Relaxed structures from a DFT study of Mo on W's site at the ⟨100⟩ edge dislocation in W (Im-3m)

They can include metastable forms and reference structures, such as a clean host or a free molecule. Learned potentials proposed many of the starting structures, and made any amorphous part.

The defect in the dipole's cell (MoW587), relaxed in PBEsol with the first 380 atoms held:
588
Lattice="33.445 0 0 0.0809 31.2054 2.2307 0 0 8.9226" pbc="T T T"
W 2.45 0.112 2.232
W 5.795 0.27 2.232
W 12.425 0.322 2.232
W 9.115 0.389 2.233
W 30.802 2.045 2.232
W 0.664 2.185 2.232
W 3.999 2.333 2.232
W 14.274 2.309 2.232
W 7.396 2.539 2.232
W 10.779 2.627 2.232
W 25.859 4.076 2.231
W 19.402 4.161 2.232
W 29.096 4.163 2.231
W 16.137 4.323 2.232
W 32.348 4.284 2.231
W 2.171 4.414 2.232
W 12.809 4.541 2.233
W 5.481 4.56 2.232
W 8.957 4.834 2.232
W 21.084 6.326 2.231
W 24.266 6.288 2.231
W 27.449 6.329 2.231
W 17.896 6.437 2.232
W 30.641 6.422 2.231
W 0.392 6.541 2.232
W 14.69 6.59 2.232
W 3.595 6.667 2.232
W 11.393 6.681 2.233
W 6.807 6.814 2.232
W 22.718 8.534 2.231
W 25.854 8.534 2.232
W 19.59 8.608 2.232
W 28.993 8.598 2.231
W 16.487 8.743 2.232
W 32.126 8.707 2.232
W 1.792 8.837 2.232
W 13.454 8.913 2.232
W 4.85 8.987 2.232
W 7.802 9.185 2.233
W 10.563 9.183 2.232
W 21.205 10.814 2.231
W 24.3 10.77 2.231
W 27.401 10.803 2.231
W 18.135 10.932 2.232
W 30.495 10.9 2.231
W 0.12 11.032 2.232
W 15.109 11.109 2.232
W 3.159 11.185 2.232
W 12.132 11.34 2.232
W 6.156 11.366 2.233
W 9.147 11.52 2.232
W 22.769 13.034 2.231
W 25.846 13.027 2.231
W 19.71 13.134 2.232
W 28.918 13.105 2.231
W 31.969 13.237 2.232
W 16.683 13.304 2.232
W 1.557 13.392 2.232
W 13.679 13.516 2.232
W 4.576 13.559 2.232
W 7.603 13.698 2.233
W 10.657 13.694 2.232
W 30.408 15.446 2.232
W 33.437 15.603 2.232
W 15.21 15.702 2.232
W 3.022 15.76 2.233
W 6.063 15.893 2.233
W 9.124 15.944 2.233
W 12.184 15.875 2.233
W 31.872 17.814 2.232
W 1.46 17.969 2.232
W 4.512 18.101 2.233
W 7.584 18.179 2.233
W 10.661 18.172 2.233
W 33.31 20.174 2.232
W 2.935 20.306 2.233
W 6.028 20.403 2.233
W 9.13 20.437 2.233
W 1.303 22.499 2.233
W 4.436 22.608 2.233
W 7.576 22.673 2.232
W 10.712 22.672 2.233
W 33.038 24.666 2.232
W 2.789 24.784 2.233
W 5.981 24.877 2.233
W 9.164 24.918 2.233
W 1.082 26.922 2.233
W 4.334 27.044 2.233
W 7.571 27.131 2.233
W 10.794 27.138 2.233
W 32.765 29.021 2.232
W 2.628 29.161 2.232
W 5.926 29.295 2.233
W 9.198 29.371 2.233
W 30.98 31.095 2.232
W 0.782 0.036 4.463
W 4.119 0.189 4.463
W 7.46 0.346 4.463
W 10.766 0.388 4.463
W 29.15 1.976 4.462
W 32.454 2.115 4.462
W 2.324 2.257 4.463
W 5.684 2.424 4.463
W 12.457 2.529 4.462
W 9.075 2.605 4.463
W 24.245 4.059 4.462
W 27.475 4.113 4.462
W 17.77 4.238 4.462
W 30.719 4.221 4.462
W 0.532 4.348 4.462
W 14.488 4.428 4.463
W 3.808 4.481 4.462
W 7.179 4.674 4.463
W 10.594 4.912 4.462
W 22.674 6.297 4.462
W 25.855 6.3 4.462
W 19.489 6.374 4.462
W 29.042 6.37 4.462
W 16.29 6.512 4.463
W 32.237 6.48 4.462
W 1.988 6.603 4.462
W 5.187 6.731 4.463
W 13.061 6.655 4.463
W 8.479 6.904 4.462
W 24.284 8.525 4.462
W 21.151 8.563 4.462
W 27.423 8.559 4.462
W 30.56 8.65 4.462
W 18.032 8.67 4.462
W 0.24 8.77 4.463
W 14.951 8.826 4.463
W 3.329 8.908 4.463
W 11.968 9.009 4.462
W 6.335 9.067 4.464
W 9.197 9.36 4.463
W 22.75 10.782 4.462
W 25.85 10.777 4.462
W 28.95 10.845 4.462
W 19.666 10.865 4.462
W 16.614 11.014 4.463
W 32.033 10.962 4.462
W 1.644 11.107 4.463
W 13.614 11.212 4.463
W 4.661 11.273 4.463
W 7.637 11.475 4.463
W 10.658 11.481 4.463
W 24.307 13.019 4.462
W 21.236 13.073 4.462
W 27.384 13.057 4.462
W 18.192 13.211 4.462
W 30.446 13.166 4.462
W 0.043 13.313 4.463
W 15.179 13.408 4.463
W 3.068 13.475 4.463
W 6.085 13.639 4.463
W 12.176 13.619 4.463
W 9.13 13.722 4.463
W 28.889 15.375 4.462
W 31.923 15.524 4.463
W 1.507 15.683 4.463
W 4.54 15.831 4.463
W 13.7 15.797 4.463
W 7.59 15.933 4.464
W 10.656 15.926 4.463
W 33.387 17.894 4.463
W 2.984 18.04 4.463
W 12.194 18.133 4.463
W 6.046 18.15 4.464
W 9.123 18.187 4.464
W 1.396 20.244 4.463
W 4.48 20.361 4.463
W 7.579 20.429 4.463
W 10.68 20.424 4.464
W 33.19 22.437 4.463
W 2.869 22.557 4.463
W 6.007 22.647 4.463
W 9.146 22.681 4.463
W 1.193 24.726 4.463
W 4.387 24.836 4.464
W 7.574 24.906 4.463
W 10.756 24.91 4.463
W 32.898 26.858 4.463
W 2.711 26.986 4.463
W 5.955 27.093 4.463
W 9.185 27.148 4.463
W 0.975 29.091 4.463
W 4.28 29.231 4.463
W 7.566 29.345 4.463
W 10.829 29.363 4.463
W 32.647 31.17 4.463
W 2.45 0.112 6.693
W 5.795 0.27 6.694
W 12.425 0.322 6.694
W 9.115 0.389 6.694
W 30.802 2.045 6.693
W 0.664 2.185 6.693
W 3.999 2.333 6.693
W 14.274 2.309 6.694
W 7.396 2.539 6.694
W 10.779 2.627 6.694
W 25.859 4.076 6.693
W 19.402 4.161 6.693
W 29.096 4.163 6.693
W 16.137 4.323 6.693
W 32.348 4.284 6.693
W 2.171 4.414 6.693
W 12.809 4.541 6.694
W 5.481 4.56 6.694
W 8.957 4.834 6.694
W 21.084 6.326 6.693
W 24.266 6.288 6.693
W 27.449 6.329 6.693
W 17.896 6.437 6.693
W 30.641 6.422 6.693
W 0.392 6.541 6.693
W 14.69 6.59 6.693
W 3.595 6.667 6.693
W 11.393 6.681 6.694
W 6.807 6.814 6.693
W 22.718 8.534 6.693
W 25.854 8.534 6.693
W 19.59 8.608 6.693
W 28.993 8.598 6.693
W 16.487 8.743 6.693
W 32.126 8.707 6.693
W 1.792 8.837 6.693
W 13.454 8.913 6.693
W 4.85 8.987 6.694
W 7.802 9.185 6.694
W 10.563 9.183 6.694
W 21.205 10.814 6.693
W 24.3 10.77 6.692
W 27.401 10.803 6.693
W 18.135 10.932 6.693
W 30.495 10.9 6.693
W 0.12 11.032 6.693
W 15.109 11.109 6.693
W 3.159 11.185 6.693
W 12.132 11.34 6.693
W 6.156 11.366 6.694
W 9.147 11.52 6.694
W 22.769 13.034 6.693
W 25.846 13.027 6.693
W 19.71 13.134 6.693
W 28.918 13.105 6.693
W 31.969 13.237 6.693
W 16.683 13.304 6.693
W 1.557 13.392 6.693
W 13.679 13.516 6.694
W 4.576 13.559 6.694
W 7.603 13.698 6.694
W 10.657 13.694 6.694
W 30.408 15.446 6.693
W 33.437 15.603 6.694
W 15.21 15.702 6.693
W 3.022 15.76 6.694
W 6.063 15.893 6.694
W 9.124 15.944 6.694
W 12.184 15.875 6.694
W 31.872 17.814 6.693
W 1.46 17.969 6.694
W 4.512 18.101 6.694
W 7.584 18.179 6.694
W 10.661 18.172 6.694
W 33.31 20.174 6.694
W 2.935 20.306 6.694
W 6.028 20.403 6.694
W 9.13 20.437 6.694
W 1.303 22.499 6.694
W 4.436 22.608 6.694
W 7.576 22.673 6.694
W 10.712 22.672 6.694
W 33.038 24.666 6.694
W 2.789 24.784 6.694
W 5.981 24.877 6.694
W 9.164 24.918 6.694
W 1.082 26.922 6.694
W 4.334 27.044 6.694
W 7.571 27.131 6.694
W 10.794 27.138 6.694
W 32.765 29.021 6.693
W 2.628 29.161 6.694
W 5.926 29.295 6.694
W 9.198 29.371 6.694
W 30.98 31.095 6.693
W 0.782 0.036 8.924
W 4.119 0.189 8.924
W 7.46 0.346 8.925
W 10.766 0.388 8.925
W 29.15 1.976 8.924
W 32.454 2.115 8.924
W 2.324 2.257 8.924
W 5.684 2.424 8.925
W 12.457 2.529 8.924
W 9.075 2.605 8.925
W 24.245 4.059 8.924
W 27.475 4.113 8.924
W 17.77 4.238 8.924
W 30.719 4.221 8.924
W 0.532 4.348 8.924
W 14.488 4.428 8.925
W 3.808 4.481 8.924
W 7.179 4.674 8.924
W 10.594 4.912 8.924
W 22.674 6.297 8.924
W 25.855 6.3 8.924
W 19.489 6.374 8.924
W 29.042 6.37 8.923
W 16.29 6.512 8.924
W 32.237 6.48 8.924
W 1.988 6.603 8.924
W 5.187 6.731 8.925
W 13.061 6.655 8.925
W 8.479 6.904 8.924
W 24.284 8.525 8.924
W 21.151 8.563 8.924
W 27.423 8.559 8.924
W 30.56 8.65 8.924
W 18.032 8.67 8.924
W 0.24 8.77 8.924
W 14.951 8.826 8.924
W 3.329 8.908 8.924
W 11.968 9.009 8.924
W 6.335 9.067 8.925
W 9.196 9.36 8.925
W 22.75 10.782 8.924
W 25.85 10.777 8.924
W 28.95 10.845 8.924
W 19.666 10.865 8.924
W 16.614 11.014 8.925
W 32.033 10.962 8.924
W 1.644 11.107 8.925
W 13.614 11.212 8.924
W 4.661 11.273 8.925
W 7.637 11.475 8.925
W 10.658 11.481 8.925
W 24.307 13.019 8.924
W 21.236 13.073 8.924
W 27.384 13.057 8.924
W 18.192 13.211 8.924
W 30.446 13.166 8.924
W 0.043 13.313 8.925
W 15.179 13.408 8.924
W 3.068 13.475 8.924
W 6.085 13.639 8.925
W 12.176 13.619 8.925
W 9.13 13.722 8.925
W 28.889 15.375 8.924
W 31.923 15.524 8.924
W 1.507 15.683 8.924
W 4.54 15.831 8.924
W 13.7 15.797 8.924
W 7.59 15.933 8.924
W 10.656 15.926 8.924
W 33.387 17.894 8.923
W 2.984 18.04 8.924
W 12.194 18.133 8.924
W 6.046 18.15 8.924
W 9.123 18.187 8.924
W 1.396 20.244 8.924
W 4.48 20.361 8.924
W 7.579 20.429 8.924
W 10.68 20.424 8.924
W 33.19 22.437 8.924
W 2.869 22.557 8.924
W 6.007 22.647 8.924
W 9.146 22.681 8.924
W 1.193 24.726 8.924
W 4.387 24.836 8.924
W 7.574 24.906 8.924
W 10.756 24.91 8.924
W 32.898 26.858 8.924
W 2.711 26.986 8.924
W 5.955 27.093 8.924
W 9.185 27.148 8.924
W 0.975 29.091 8.924
W 4.28 29.231 8.924
W 7.566 29.345 8.924
W 10.829 29.363 8.924
W 32.647 31.17 8.924
W 15.824 0.062 2.232
W 24.233 1.837 2.231
W 20.968 1.892 2.232
W 27.504 1.911 2.231
W 17.658 2.068 2.232
W 22.636 4.069 2.232
W 21.246 15.331 2.232
W 24.306 15.262 2.231
W 27.367 15.314 2.231
W 18.22 15.503 2.232
W 22.773 17.512 2.232
W 25.827 17.51 2.231
W 28.853 17.648 2.232
W 19.75 17.688 2.232
W 16.746 17.901 2.232
W 13.719 18.073 2.232
W 24.282 19.689 2.232
W 27.273 19.843 2.231
W 21.296 19.862 2.232
W 30.27 20.023 2.232
W 18.319 20.093 2.232
W 15.294 20.275 2.232
W 12.224 20.393 2.232
W 22.858 22.022 2.232
W 25.624 22.026 2.231
W 28.577 22.221 2.232
W 19.972 22.287 2.232
W 31.637 22.37 2.232
W 16.943 22.463 2.232
W 13.84 22.599 2.232
W 26.616 24.397 2.232
Mo 22.025 24.48 2.231
W 29.832 24.541 2.232
W 18.744 24.614 2.232
W 15.535 24.77 2.232
W 12.346 24.881 2.232
W 24.441 26.377 2.232
W 20.655 26.642 2.232
W 27.947 26.647 2.232
W 31.257 26.793 2.232
W 17.304 26.881 2.232
W 14.031 27.046 2.232
W 22.645 28.589 2.232
W 26.025 28.664 2.232
W 19.176 28.889 2.232
W 29.429 28.874 2.232
W 15.777 29.136 2.232
W 12.464 29.318 2.232
W 24.314 30.821 2.231
W 21.004 30.892 2.232
W 27.633 30.936 2.232
W 17.614 31.139 2.232
W 14.103 0.204 4.463
W 22.601 1.847 4.462
W 25.864 1.861 4.462
W 19.317 1.971 4.462
W 15.971 2.181 4.463
W 21.021 4.104 4.462
W 22.774 15.279 4.462
W 25.84 15.273 4.462
W 19.73 15.408 4.462
W 16.714 15.603 4.462
W 24.3 17.485 4.462
W 21.254 17.585 4.462
W 27.344 17.569 4.462
W 30.361 17.733 4.462
W 18.25 17.796 4.462
W 15.237 17.995 4.463
W 22.773 19.724 4.462
W 25.792 19.734 4.462
W 28.768 19.936 4.462
W 19.813 19.988 4.463
W 31.785 20.101 4.462
W 16.814 20.192 4.462
W 13.763 20.342 4.463
W 24.231 21.854 4.461
W 27.092 22.142 4.462
W 21.458 22.181 4.467
W 30.099 22.3 4.463
W 18.477 22.377 4.462
W 15.398 22.537 4.463
W 12.279 22.644 4.463
W 24.945 24.315 4.464
W 20.373 24.539 4.462
W 28.239 24.478 4.462
W 31.44 24.604 4.463
W 17.144 24.694 4.463
W 13.942 24.834 4.463
W 22.788 26.333 4.469
W 26.247 26.536 4.462
W 29.62 26.727 4.463
W 18.96 26.774 4.46
W 15.666 26.968 4.463
W 12.41 27.105 4.463
W 24.347 28.604 4.463
W 20.967 28.689 4.463
W 27.744 28.783 4.462
W 17.468 29.022 4.462
W 31.104 28.95 4.462
W 14.115 29.237 4.463
W 22.662 30.826 4.462
W 25.968 30.861 4.462
W 19.328 31.004 4.462
W 29.31 31.017 4.462
W 15.824 0.062 6.694
W 24.233 1.838 6.693
W 20.968 1.892 6.693
W 27.504 1.911 6.693
W 17.658 2.068 6.693
W 22.636 4.07 6.693
W 21.246 15.331 6.693
W 24.306 15.262 6.693
W 27.367 15.314 6.693
W 18.22 15.503 6.693
W 22.773 17.512 6.693
W 25.827 17.51 6.693
W 28.853 17.648 6.693
W 19.75 17.687 6.693
W 16.746 17.901 6.693
W 13.719 18.073 6.693
W 24.283 19.687 6.693
W 27.273 19.843 6.693
W 21.295 19.859 6.693
W 30.27 20.023 6.693
W 18.319 20.094 6.693
W 15.294 20.275 6.693
W 12.224 20.393 6.694
W 22.864 22.013 6.693
W 25.626 22.025 6.692
W 28.578 22.221 6.693
W 19.973 22.288 6.693
W 31.637 22.37 6.694
W 16.942 22.463 6.693
W 13.84 22.599 6.694
W 26.617 24.397 6.693
W 22.031 24.504 6.693
W 29.832 24.541 6.693
W 18.745 24.615 6.694
W 15.536 24.77 6.693
W 12.346 24.881 6.694
W 24.437 26.373 6.693
W 27.946 26.648 6.693
W 20.635 26.658 6.693
W 31.257 26.793 6.693
W 17.303 26.882 6.693
W 14.031 27.046 6.693
W 22.644 28.594 6.693
W 26.025 28.664 6.693
W 19.166 28.896 6.693
W 29.429 28.874 6.693
W 15.777 29.137 6.694
W 12.464 29.319 6.693
W 24.314 30.821 6.693
W 21.002 30.893 6.693
W 27.633 30.936 6.693
W 17.611 31.141 6.693
W 14.103 0.204 8.924
W 22.601 1.847 8.924
W 25.864 1.861 8.923
W 19.317 1.971 8.924
W 15.971 2.18 8.924
W 21.021 4.104 8.924
W 22.774 15.28 8.924
W 25.84 15.273 8.923
W 19.73 15.408 8.924
W 16.714 15.603 8.924
W 24.3 17.485 8.924
W 21.254 17.585 8.924
W 27.344 17.569 8.923
W 30.361 17.733 8.924
W 18.25 17.796 8.924
W 15.237 17.995 8.924
W 22.773 19.724 8.924
W 25.792 19.734 8.924
W 28.768 19.936 8.924
W 19.813 19.988 8.924
W 31.785 20.101 8.924
W 16.814 20.192 8.924
W 13.763 20.342 8.924
W 24.231 21.854 8.924
W 27.092 22.142 8.923
W 21.458 22.18 8.92
W 30.099 22.3 8.924
W 18.477 22.377 8.924
W 15.398 22.537 8.924
W 12.279 22.644 8.924
W 24.945 24.316 8.924
W 20.373 24.539 8.924
W 28.238 24.478 8.924
W 31.44 24.604 8.924
W 17.144 24.694 8.924
W 13.942 24.834 8.924
W 22.788 26.334 8.919
W 26.247 26.536 8.924
W 29.62 26.727 8.924
W 18.96 26.774 8.926
W 15.666 26.968 8.924
W 12.41 27.105 8.924
W 24.347 28.604 8.923
W 20.967 28.689 8.924
W 27.744 28.783 8.924
W 17.468 29.022 8.925
W 31.104 28.95 8.924
W 14.115 29.237 8.924
W 22.662 30.827 8.924
W 25.968 30.861 8.924
W 19.328 31.004 8.924
W 29.31 31.017 8.924
